Relaxed structures: Im-3m Ra(110) on I4/mcm Ta5Ge3(110)

4 cells of Ra(110) on 2 of Ta5Ge3(110), with [001] along [001]; the film is strained by −1.1% and −3.0% in the plane and +0.4% along its normal. The learned potential PET-MAD placed the film on the substrate, for up to three pairs of terminations. DFT then relaxed up to 6 Å on each side of the interface, with the rest of the substrate held and the rest of the film rigid, and the same atoms of each slab alone.

The interface (24 Ge, 16 Ra and 40 Ta atoms), relaxed in r2SCAN+rVV10:
80
Lattice="5.142 0 0 0 14.2526 0 0 0 40.32" pbc="T T F"
Ge 3.856 7.122 6.566
Ge 1.285 14.249 6.566
Ge 2.581 3.562 7.544
Ge 0.01 10.688 7.544
Ta 0.009 2.112 7.589
Ta 0.001 5.012 7.594
Ta 2.58 9.238 7.589
Ta 2.572 12.139 7.594
Ta 2.672 1.049 8.59
Ta 2.482 6.075 8.588
Ta 0.101 8.175 8.59
Ta 5.053 13.202 8.588
Ge 0.025 1.183 10.035
Ta 1.29 3.572 9.99
Ta 3.855 3.551 9.996
Ge 5.112 5.943 10.036
Ge 2.596 8.31 10.035
Ta 1.284 10.678 9.996
Ta 3.861 10.698 9.99
Ge 2.541 13.07 10.036
Ta 2.575 1.065 11.45
Ta 2.568 6.062 11.45
Ta 0.004 8.191 11.45
Ta 5.139 13.188 11.45
Ge 2.571 3.563 12.388
Ge 0 10.69 12.388
Ta 0 2.123 12.518
Ta 0 5.003 12.518
Ta 2.571 9.249 12.518
Ta 2.571 12.13 12.518
Ge 1.286 0 13.576
Ge 3.857 0 13.576
Ge 1.286 7.126 13.576
Ge 3.857 7.126 13.576
Ta 2.571 2.123 14.634
Ta 2.571 5.003 14.634
Ta 0 9.249 14.634
Ta 0 12.13 14.634
Ge 0 3.563 14.764
Ge 2.571 10.69 14.764
Ta 0.011 1.06 15.714
Ta 5.127 6.065 15.712
Ta 2.586 8.188 15.711
Ta 2.56 13.194 15.714
Ge 2.611 1.197 17.135
Ta 1.277 3.546 17.143
Ta 3.852 3.584 17.135
Ge 2.529 5.938 17.123
Ge 0.043 8.316 17.123
Ta 1.291 10.706 17.137
Ta 3.858 10.668 17.14
Ge 5.102 13.057 17.133
Ta 0.129 1 18.622
Ta 5.005 6.146 18.642
Ta 2.706 8.109 18.638
Ta 2.441 13.256 18.622
Ta 2.432 4.98 19.536
Ta 0.121 9.264 19.539
Ta 2.656 2.134 19.566
Ge 5.112 3.572 19.574
Ge 2.577 10.686 19.574
Ta 5.039 12.11 19.56
Ge 3.861 0.003 20.707
Ge 1.29 7.136 20.756
Ra 3.997 5.341 22.316
Ra 3.699 9.013 22.341
Ra 1.691 12.451 22.348
Ra 0.81 1.893 22.382
Ra 2.62 1.806 26.276
Ra 4.953 12.46 26.252
Ra 0.017 5.346 26.375
Ra 2.39 8.908 26.357
Ra 5.067 1.792 29.992
Ra 2.496 5.355 29.992
Ra 5.067 8.918 29.992
Ra 2.496 12.481 29.992
Ra 2.495 1.75 33.797
Ra 5.066 5.313 33.797
Ra 2.495 8.876 33.797
Ra 5.066 12.439 33.797

The slab of I4/mcm Ta5Ge3(110) alone (24 Ge and 40 Ta atoms), relaxed in r2SCAN+rVV10:
64
Lattice="5.142 0 0 0 14.2526 0 0 0 28" pbc="T T F"
Ge 3.856 7.122 6.989
Ge 1.285 14.249 6.989
Ta 0.009 2.112 8.012
Ge 2.581 3.562 7.967
Ta 0.001 5.012 8.017
Ta 2.58 9.238 8.012
Ge 0.01 10.688 7.967
Ta 2.572 12.139 8.017
Ta 2.672 1.049 9.013
Ta 2.482 6.075 9.011
Ta 0.101 8.175 9.013
Ta 5.053 13.202 9.011
Ta 1.29 3.572 10.412
Ta 3.855 3.551 10.419
Ta 1.284 10.678 10.419
Ta 3.861 10.698 10.412
Ge 0.025 1.183 10.457
Ge 5.112 5.943 10.459
Ge 2.596 8.31 10.457
Ge 2.541 13.07 10.459
Ta 2.575 1.065 11.872
Ta 2.568 6.062 11.873
Ta 0.004 8.191 11.872
Ta 5.139 13.188 11.873
Ge 2.571 3.563 12.811
Ge 0 10.69 12.811
Ta 0 2.123 12.941
Ta 0 5.003 12.941
Ta 2.571 9.249 12.941
Ta 2.571 12.13 12.941
Ge 1.286 0 13.999
Ge 3.857 0 13.999
Ge 1.286 7.126 13.999
Ge 3.857 7.126 13.999
Ta 2.571 2.123 15.057
Ta 2.571 5.003 15.057
Ta 0 9.249 15.057
Ta 0 12.13 15.057
Ge 0 3.563 15.187
Ge 2.571 10.69 15.187
Ta 0.005 1.054 16.126
Ta 5.137 6.072 16.126
Ta 2.576 8.181 16.126
Ta 2.566 13.198 16.126
Ge 2.626 1.197 17.559
Ta 1.282 3.54 17.564
Ta 3.859 3.586 17.564
Ge 2.515 5.93 17.558
Ge 0.055 8.323 17.559
Ta 1.288 10.712 17.564
Ta 3.853 10.666 17.564
Ge 5.086 13.056 17.558
Ta 0.108 1.038 19.001
Ta 5.032 6.089 19.002
Ta 2.679 8.164 19.001
Ta 2.461 13.215 19.002
Ta 2.591 2.091 19.997
Ta 2.549 5.035 19.996
Ta 0.02 9.217 19.997
Ta 5.12 12.162 19.996
Ge -0.001 3.563 20.07
Ge 2.57 10.69 20.07
Ge 3.856 0 21.024
Ge 1.285 7.126 21.024

The strained slab of Im-3m Ra(110) alone (16 Ra atoms), relaxed in r2SCAN+rVV10:
16
Lattice="5.142 0 0 0 14.2526 0 0 0 25.6" pbc="T T F"
Ra 5.044 1.321 7.21
Ra 2.473 4.881 7.215
Ra 5.044 8.448 7.208
Ra 2.473 12.013 7.212
Ra 2.473 1.79 10.919
Ra 5.044 5.355 10.919
Ra 2.473 8.918 10.918
Ra 5.044 12.48 10.918
Ra 5.044 1.805 14.638
Ra 2.473 5.368 14.638
Ra 5.044 8.931 14.638
Ra 2.473 12.494 14.638
Ra 2.472 1.763 18.443
Ra 5.043 5.326 18.443
Ra 2.472 8.889 18.443
Ra 5.043 12.452 18.443

The interface (24 Ge, 16 Ra and 40 Ta atoms), relaxed in r2SCAN+rVV10:
80
Lattice="5.142 0 0 0 14.2526 0 0 0 40.32" pbc="T T F"
Ge 2.578 3.557 6.914
Ge 0.007 10.683 6.914
Ta 5.141 2.169 7.073
Ta 0.001 4.955 7.077
Ta 2.57 9.296 7.073
Ta 2.572 12.082 7.077
Ta 2.571 1.031 7.986
Ta 2.575 6.093 7.986
Ta 0 8.158 7.986
Ta 0.004 13.22 7.986
Ta 1.287 3.562 9.385
Ta 3.852 3.564 9.389
Ta 1.281 10.69 9.389
Ta 3.858 10.688 9.385
Ge 5.135 1.177 9.458
Ge 5.137 5.951 9.46
Ge 2.564 8.303 9.458
Ge 2.567 13.077 9.46
Ta 2.571 6.059 10.85
Ta 0 13.186 10.85
Ta 2.569 1.071 10.851
Ta 5.14 8.198 10.851
Ge 2.566 3.566 11.79
Ge 5.137 10.693 11.79
Ta 0 2.123 11.93
Ta 0 5.003 11.93
Ta 2.571 9.249 11.93
Ta 2.571 12.13 11.93
Ge 1.286 0 12.988
Ge 3.857 0 12.988
Ge 1.286 7.126 12.988
Ge 3.857 7.126 12.988
Ta 2.571 2.123 14.046
Ta 2.571 5.003 14.046
Ta 0 9.249 14.046
Ta 0 12.13 14.046
Ge 0 3.563 14.176
Ge 2.571 10.69 14.176
Ta 5.133 1.063 15.112
Ta 0.011 6.063 15.11
Ta 2.581 8.19 15.111
Ta 2.562 13.189 15.112
Ge 2.534 1.187 16.553
Ta 1.288 3.569 16.556
Ta 3.86 3.558 16.558
Ge 2.613 5.939 16.552
Ge 0.041 8.314 16.553
Ta 1.288 10.696 16.558
Ta 3.858 10.684 16.557
Ge 5.104 13.067 16.552
Ta 5.076 1.053 17.978
Ta 0.075 6.069 17.971
Ta 2.643 8.184 17.973
Ta 2.503 13.201 17.978
Ta 2.566 2.132 19.001
Ta 2.59 4.996 19.003
Ta 0.018 9.259 19.005
Ta 5.136 12.123 19
Ge 0.005 3.561 19.069
Ge 2.575 10.692 19.07
Ge 1.198 0.145 20.113
Ge 3.954 7.005 20.086
Ge 1.382 7.25 20.093
Ge 3.77 14.113 20.108
Ra 0.825 5.221 22.399
Ra 3.415 8.988 22.432
Ra 4.042 1.823 22.523
Ra 1.494 12.388 22.486
Ra 1.232 1.768 26.424
Ra 3.717 5.346 26.38
Ra 1.147 8.9 26.391
Ra 3.805 12.479 26.412
Ra 3.766 1.778 30.077
Ra 1.195 5.341 30.077
Ra 3.766 8.905 30.077
Ra 1.195 12.468 30.077
Ra 1.194 1.736 33.881
Ra 3.765 5.299 33.881
Ra 1.194 8.863 33.881
Ra 3.765 12.426 33.881

The slab of I4/mcm Ta5Ge3(110) alone (24 Ge and 40 Ta atoms), relaxed in r2SCAN+rVV10:
64
Lattice="5.142 0 0 0 14.2526 0 0 0 26.88" pbc="T T F"
Ge 2.578 3.557 6.827
Ge 0.007 10.683 6.827
Ta 5.141 2.169 6.985
Ta 0.001 4.955 6.989
Ta 2.57 9.296 6.985
Ta 2.572 12.082 6.989
Ta 2.571 1.031 7.899
Ta 2.575 6.093 7.899
Ta 0 8.158 7.899
Ta 0.004 13.22 7.899
Ta 1.287 3.562 9.298
Ta 3.852 3.564 9.302
Ta 1.281 10.69 9.302
Ta 3.858 10.688 9.298
Ge 5.135 1.177 9.371
Ge 5.137 5.951 9.373
Ge 2.564 8.303 9.371
Ge 2.567 13.077 9.373
Ta 2.569 1.071 10.764
Ta 2.571 6.059 10.763
Ta 5.14 8.198 10.764
Ta 0 13.186 10.763
Ge 2.566 3.566 11.703
Ge 5.137 10.693 11.703
Ta 0 2.123 11.843
Ta 0 5.003 11.843
Ta 2.571 9.249 11.843
Ta 2.571 12.13 11.843
Ge 1.286 0 12.901
Ge 3.857 0 12.901
Ge 1.286 7.126 12.901
Ge 3.857 7.126 12.901
Ta 2.571 2.123 13.959
Ta 2.571 5.003 13.959
Ta 0 9.249 13.959
Ta 0 12.13 13.959
Ge 0 3.563 14.089
Ge 2.571 10.69 14.089
Ta 0 1.055 15.017
Ta 0 6.071 15.017
Ta 2.571 8.181 15.017
Ta 2.571 13.197 15.017
Ge 2.571 1.18 16.474
Ta 1.286 3.563 16.465
Ta 3.856 3.563 16.465
Ge 2.571 5.946 16.475
Ge 0 8.306 16.475
Ta 1.285 10.689 16.465
Ta 3.857 10.689 16.465
Ge 0 13.073 16.475
Ta 0 1.074 17.903
Ta 0 6.053 17.903
Ta 2.571 8.2 17.903
Ta 2.571 13.179 17.903
Ta 2.571 2.1 18.921
Ta 2.571 5.026 18.921
Ta 0 9.226 18.921
Ta 0 12.152 18.921
Ge 0 3.563 18.969
Ge 2.571 10.689 18.969
Ge 1.286 0 20.046
Ge 3.857 0 20.046
Ge 1.286 7.126 20.046
Ge 3.857 7.126 20.046

The interface (24 Ge, 16 Ra and 40 Ta atoms), relaxed in r2SCAN+rVV10:
80
Lattice="5.142 0 0 0 14.2526 0 0 0 40.32" pbc="T T F"
Ge 1.289 0 6.682
Ge 3.861 0.001 6.683
Ge 1.29 7.127 6.683
Ge 3.86 7.126 6.682
Ta 0.005 2.115 7.788
Ge 2.578 3.561 7.811
Ta 0.006 5.01 7.791
Ta 2.576 9.242 7.788
Ge 0.007 10.687 7.811
Ta 2.578 12.136 7.791
Ta 2.574 1.079 8.867
Ta 2.577 6.042 8.866
Ta 0.003 8.205 8.867
Ta 0.006 13.169 8.866
Ge 5.135 1.186 10.262
Ta 1.29 3.561 10.261
Ta 3.849 3.564 10.263
Ge 5.138 5.941 10.265
Ge 2.564 8.312 10.262
Ta 1.278 10.69 10.263
Ta 3.861 10.687 10.261
Ge 2.567 13.068 10.265
Ta 2.57 1.058 11.716
Ta 2.572 6.069 11.715
Ta 5.141 8.185 11.716
Ta 0.001 13.195 11.715
Ge 2.571 3.563 12.643
Ge 0 10.69 12.643
Ta 0 2.123 12.773
Ta 0 5.003 12.773
Ta 2.571 9.249 12.773
Ta 2.571 12.13 12.773
Ge 1.286 0 13.831
Ge 3.857 0 13.831
Ge 1.286 7.126 13.831
Ge 3.857 7.126 13.831
Ta 2.574 2.111 14.879
Ta 2.568 5.016 14.879
Ta 5.139 9.237 14.879
Ta 0.003 12.142 14.879
Ge 0 3.563 15.014
Ge 2.57 10.69 15.014
Ta 0.004 1.063 15.976
Ta 5.138 6.063 15.975
Ta 2.567 8.19 15.976
Ta 2.575 13.189 15.976
Ge 2.573 1.202 17.383
Ta 1.28 3.558 17.383
Ta 3.861 3.568 17.382
Ge 2.568 5.924 17.382
Ge 5.139 8.328 17.382
Ta 1.291 10.684 17.382
Ta 3.852 10.696 17.381
Ge 0.002 13.051 17.382
Ta 0.054 0.993 18.879
Ta 5.088 6.133 18.878
Ta 2.517 8.118 18.88
Ta 2.626 13.259 18.879
Ta 2.664 2.182 19.789
Ge 5.141 3.562 19.802
Ta 2.475 4.945 19.788
Ta 5.049 9.308 19.788
Ge 2.572 10.688 19.801
Ta 0.097 12.071 19.788
Ra 0.595 1.61 22.438
Ra 4.551 5.514 22.434
Ra 1.973 8.741 22.439
Ra 3.166 12.635 22.433
Ra 3.764 1.801 26.32
Ra 1.379 5.344 26.314
Ra 3.947 8.924 26.319
Ra 1.192 12.473 26.316
Ra 1.285 1.795 29.977
Ra 3.856 5.358 29.977
Ra 1.285 8.922 29.977
Ra 3.856 12.485 29.977
Ra 3.856 1.753 33.782
Ra 1.285 5.316 33.782
Ra 3.856 8.88 33.782
Ra 1.285 12.443 33.782

The slab of I4/mcm Ta5Ge3(110) alone (24 Ge and 40 Ta atoms), relaxed in r2SCAN+rVV10:
64
Lattice="5.142 0 0 0 14.2526 0 0 0 26.88" pbc="T T F"
Ge 1.289 0 6.827
Ge 3.861 0.001 6.828
Ge 1.29 7.127 6.828
Ge 3.86 7.126 6.827
Ta 0.005 2.115 7.933
Ta 0.006 5.01 7.936
Ta 2.576 9.242 7.933
Ta 2.578 12.136 7.936
Ge 2.578 3.561 7.956
Ge 0.007 10.687 7.956
Ta 2.574 1.079 9.012
Ta 2.577 6.042 9.011
Ta 0.003 8.205 9.012
Ta 0.006 13.169 9.011
Ge 5.135 1.186 10.407
Ta 1.29 3.561 10.406
Ta 3.849 3.564 10.408
Ge 5.138 5.941 10.41
Ge 2.564 8.312 10.407
Ta 1.278 10.69 10.408
Ta 3.861 10.687 10.406
Ge 2.567 13.068 10.41
Ta 2.57 1.058 11.861
Ta 2.572 6.069 11.86
Ta 5.141 8.185 11.861
Ta 0.001 13.195 11.86
Ge 2.571 3.563 12.787
Ge 0 10.69 12.787
Ta 0 2.123 12.918
Ta 0 5.003 12.918
Ta 2.571 9.249 12.918
Ta 2.571 12.13 12.918
Ge 1.286 0 13.976
Ge 3.857 0 13.976
Ge 1.286 7.126 13.976
Ge 3.857 7.126 13.976
Ta 2.571 2.115 15.019
Ta 2.571 5.011 15.021
Ta 0 9.242 15.022
Ta 0 12.137 15.019
Ge 5.141 3.563 15.167
Ge 2.57 10.69 15.167
Ta 0 1.061 16.118
Ta 0 6.063 16.12
Ta 2.571 8.19 16.121
Ta 2.572 13.191 16.118
Ge 2.572 1.204 17.519
Ta 1.282 3.564 17.548
Ta 3.86 3.564 17.548
Ge 2.57 5.926 17.525
Ge 5.141 8.326 17.525
Ta 1.289 10.688 17.549
Ta 3.853 10.689 17.548
Ge 0 13.048 17.518
Ta 0.003 1.022 18.975
Ta 0.001 6.094 18.978
Ta 2.571 8.158 18.978
Ta 2.572 13.231 18.975
Ta 2.57 2.138 19.914
Ta 2.57 4.964 19.913
Ta 0 9.289 19.913
Ta 0.001 12.114 19.914
Ge 0.001 3.557 20.072
Ge 2.572 10.695 20.073
